Relaxed surfaces of Rb2NaCrF6 (Fm-3m)

Miller indices refer to the conventional cell with roughly a = 8.4 Å. A slab's termination, or an adsorbate's site, needn't be the most stable one. Unless it was free, the lattice is the bulk crystal's, which may come from another functional.

A (100) slab (3 Cr, 18 F, 3 Na and 6 Rb atoms, net moment 9 μB), relaxed in r2SCAN+U:
30
Lattice="5.9377 0 0 0 5.9377 0 0 0 28.4957" pbc="T T F"
Rb 2.969 0 8.12
F 2.969 2.969 8.088
F 1.632 1.565 10.008
F 4.305 1.565 10.008
Cr 2.969 2.969 9.978
F 1.632 4.373 10.008
F 4.305 4.373 10.008
Na 0 0 10.171
F 2.969 2.969 11.922
Rb 0 2.969 12.075
Rb 2.969 0 12.164
F 0 0 12.335
Cr 0 0 14.248
F 1.357 1.359 14.248
F 4.581 1.359 14.248
Na 2.969 2.969 14.248
F 1.357 4.579 14.248
F 4.581 4.579 14.248
F 0 0 16.161
Rb 2.969 0 16.332
Rb 0 2.969 16.42
F 2.969 2.969 16.573
Na 0 0 18.325
F 1.632 1.565 18.488
F 4.305 1.565 18.488
Cr 2.969 2.969 18.518
F 1.632 4.373 18.488
F 4.305 4.373 18.488
Rb 2.969 0 20.376
F 2.969 2.969 20.408

A (111) slab (6 Cr, 36 F, 6 Na and 12 Rb atoms, net moment 18 μB), relaxed in r2SCAN+U:
60
Lattice="5.9377 0 0 0 10.2843 0 0 0 30.4442" pbc="T T F"
Na 0 3.421 8.235
F 1.62 4.33 9.178
F 4.318 4.33 9.178
Rb 0 7.047 9.22
Rb 2.969 1.525 9.33
F 0 1.598 9.268
F 2.969 6.676 9.253
F 1.348 9.536 9.331
F 4.589 9.536 9.331
Cr 2.969 5.129 10.306
Cr 0 0.017 10.397
F 2.969 3.537 11.419
F 1.599 5.89 11.432
F 4.339 5.89 11.432
F 1.36 0.826 11.518
F 4.578 0.826 11.518
Rb 2.969 8.547 11.491
F 0 8.735 11.521
Rb 0 3.434 11.651
Na 2.969 1.713 12.831
Na 0 6.857 12.796
Rb 2.969 5.154 13.984
Rb 0 10.272 14.014
F 1.361 2.649 14.118
F 4.577 2.649 14.118
F 0 4.996 14.109
F 1.612 7.781 14.11
F 4.325 7.781 14.11
F 2.969 10.141 14.121
Cr 0 3.428 15.222
Cr 2.969 8.57 15.222
F 0 1.86 16.335
F 1.361 4.207 16.326
F 4.577 4.207 16.326
F 2.969 6.999 16.323
F 1.612 9.36 16.335
F 4.325 9.36 16.335
Rb 0 6.868 16.43
Rb 2.969 1.702 16.46
Na 0 -0.001 17.648
Na 2.969 5.143 17.613
Rb 0 3.422 18.793
F 1.36 6.031 18.927
F 4.578 6.031 18.927
F 0 8.405 18.923
F 1.599 0.967 19.012
F 4.339 0.967 19.012
F 2.969 3.319 19.025
Rb 2.969 8.593 18.954
Cr 0 6.839 20.047
Cr 2.969 1.727 20.138
Rb 2.969 5.332 21.114
F 1.348 7.604 21.113
F 4.589 7.604 21.113
F 2.969 0.18 21.191
F 0 5.258 21.177
Rb 0 10.094 21.224
F 1.62 2.526 21.266
F 4.318 2.526 21.266
Na 0 3.436 22.209

A (110) slab (4 Cr, 24 F, 4 Na and 8 Rb atoms, net moment 12 μB), relaxed in r2SCAN+U:
40
Lattice="5.9377 0 0 0 8.3971 0 0 0 27.5235" pbc="T T F"
F 1.386 0 8.083
F 4.552 0 8.083
Cr 0 0 9.327
Rb 2.969 1.886 9.274
Rb 2.969 6.511 9.274
F 0 1.961 9.376
F 0 6.437 9.376
Na 0 4.199 9.456
F 1.362 0 10.745
F 4.576 0 10.745
F 1.646 4.199 10.834
F 4.292 4.199 10.834
F 2.969 2.28 12.24
Cr 2.969 4.199 12.224
F 2.969 6.117 12.24
Na 2.969 0 12.324
Rb 0 2.06 12.289
Rb 0 6.337 12.289
F 1.604 4.199 13.574
F 4.334 4.199 13.574
F 1.365 0 13.95
F 4.573 0 13.95
Rb 2.969 2.138 15.234
Na 0 4.199 15.199
Rb 2.969 6.259 15.234
Cr 0 0 15.299
F 0 1.919 15.283
F 0 6.478 15.283
F 1.323 0 16.69
F 4.615 0 16.69
F 1.607 4.199 16.779
F 4.331 4.199 16.779
Na 2.969 0 18.067
F 2.969 2.238 18.147
F 2.969 6.159 18.147
Rb 0 2.313 18.25
Cr 2.969 4.199 18.197
Rb 0 6.084 18.25
F 1.583 4.199 19.441
F 4.354 4.199 19.441

A (310) slab (8 Cr, 48 F, 8 Na and 16 Rb atoms, net moment 24 μB), relaxed in r2SCAN+U:
80
Lattice="8.3971 0 0 0 13.277 0 0 0 26.409" pbc="T T F"
F 0 6.191 8.009
F 4.199 12.795 8.17
F 1.904 7.935 8.574
F 6.493 7.935 8.574
Na 4.199 8.248 8.608
Rb 2.263 1.421 8.682
Rb 6.134 1.421 8.682
Cr 0 7.907 8.708
F 4.199 3.36 9.073
F 0 9.743 9.186
F 0 3.163 9.352
F 4.199 10.225 9.355
Rb 2.093 5.208 9.788
Rb 6.304 5.208 9.788
Cr 4.199 12.04 9.904
F 2.262 12.075 9.95
F 6.135 12.075 9.95
Na 0 11.837 9.98
F 0 0.785 10.536
F 0 7.347 10.465
F 4.199 0.567 10.602
F 4.199 7.217 10.61
Cr 0 2.608 11.18
F 1.918 2.622 11.201
F 6.479 2.622 11.201
Na 4.199 2.708 11.225
Rb 2.123 9.361 11.207
Rb 6.275 9.361 11.207
F 4.199 11.392 11.742
F 0 4.443 11.759
F 4.199 4.832 11.895
F 0 11.186 12.114
F 2.278 6.65 12.464
Cr 4.199 6.657 12.463
F 6.119 6.65 12.464
Rb 2.109 0 12.58
Rb 6.288 0 12.58
Na 0 6.61 12.567
F 0 2.001 13.003
F 4.199 8.483 13.062
F 0 8.777 13.347
F 4.199 1.982 13.406
Rb 2.089 3.983 13.829
Rb 6.308 3.983 13.829
Na 4.199 10.65 13.842
Cr 0 10.603 13.946
F 1.92 10.61 13.945
F 6.477 10.61 13.945
F 4.199 6.074 14.295
F 0 12.428 14.514
F 4.199 12.817 14.65
F 0 5.868 14.667
Na 0 1.275 15.184
F 2.28 1.361 15.208
Cr 4.199 1.375 15.229
F 6.117 1.361 15.208
Rb 2.076 7.899 15.202
Rb 6.321 7.899 15.202
F 0 3.416 15.807
F 0 10.043 15.799
F 4.199 3.198 15.873
F 4.199 9.913 15.944
Na 4.199 5.423 16.429
Cr 0 5.22 16.505
F 1.936 5.185 16.459
F 6.461 5.185 16.459
Rb 2.106 12.052 16.621
Rb 6.292 12.052 16.621
F 4.199 0.82 17.057
F 0 7.035 17.054
F 4.199 7.517 17.223
F 0 0.623 17.336
Rb 1.936 2.562 17.727
Rb 6.461 2.562 17.727
Cr 4.199 9.353 17.701
Na 0 9.012 17.801
F 2.294 9.325 17.835
F 6.103 9.325 17.835
F 0 4.465 18.239
F 4.199 11.069 18.4

A (210) slab (6 Cr, 36 F, 6 Na and 12 Rb atoms, net moment 18 μB), relaxed in r2SCAN+U with the first 29 atoms held:
60
Lattice="8.3971 0 0 -4.1986 9.3883 0 0 0 27.8658" pbc="T T F"
F 0 3.596 11.546
Rb -2.099 8.449 11.626
Rb 2.099 8.449 11.626
F 4.199 3.915 11.705
F 0 1.018 12.405
F -2.277 5.633 12.564
Na 0 5.633 12.564
F 2.277 5.633 12.564
Cr 4.199 5.633 12.564
F 4.199 0.859 12.724
F 4.199 7.351 13.424
Rb 2.099 2.816 13.503
Rb 6.298 2.816 13.503
F 0 7.67 13.583
F 4.199 4.774 14.283
Na 0 0 14.442
F 2.277 0 14.442
Cr 4.199 0 14.442
F 6.12 0 14.442
F 0 4.614 14.601
F 4.199 1.718 15.301
Rb -2.099 6.572 15.381
Rb 2.099 6.572 15.381
F 0 2.037 15.461
F 0 8.529 16.161
Cr 0 3.755 16.32
F 1.921 3.755 16.32
Na 4.199 3.755 16.32
F 6.476 3.755 16.32
F 0 5.816 7.999
F -1.905 7.438 8.816
F 1.905 7.438 8.816
Cr 0 7.418 8.919
Na 4.199 7.703 8.891
F 0 2.782 9.032
Rb -1.955 4.599 9.718
Rb 1.955 4.599 9.718
F 0 9.159 9.659
F 0 0.13 9.93
F 0 6.599 10.581
Na 4.199 1.74 10.727
Cr 0 1.87 10.67
F 1.943 1.914 10.728
F 6.454 1.914 10.728
F 4.199 6.435 10.793
F 4.199 8.366 16.482
F 0 5.461 17.23
Rb 2.03 0.972 17.344
Rb 6.367 0.972 17.344
F 4.199 5.777 17.258
F 0 2.953 18.049
Na 0 7.463 18.036
F -2.236 7.447 18.183
F 2.236 7.447 18.183
Cr 4.199 7.482 18.221
F 4.199 2.748 18.332
Rb 2.286 4.583 18.998
Rb 6.111 4.583 18.998
F 4.199 9.177 19.004
F 4.199 6.436 19.803
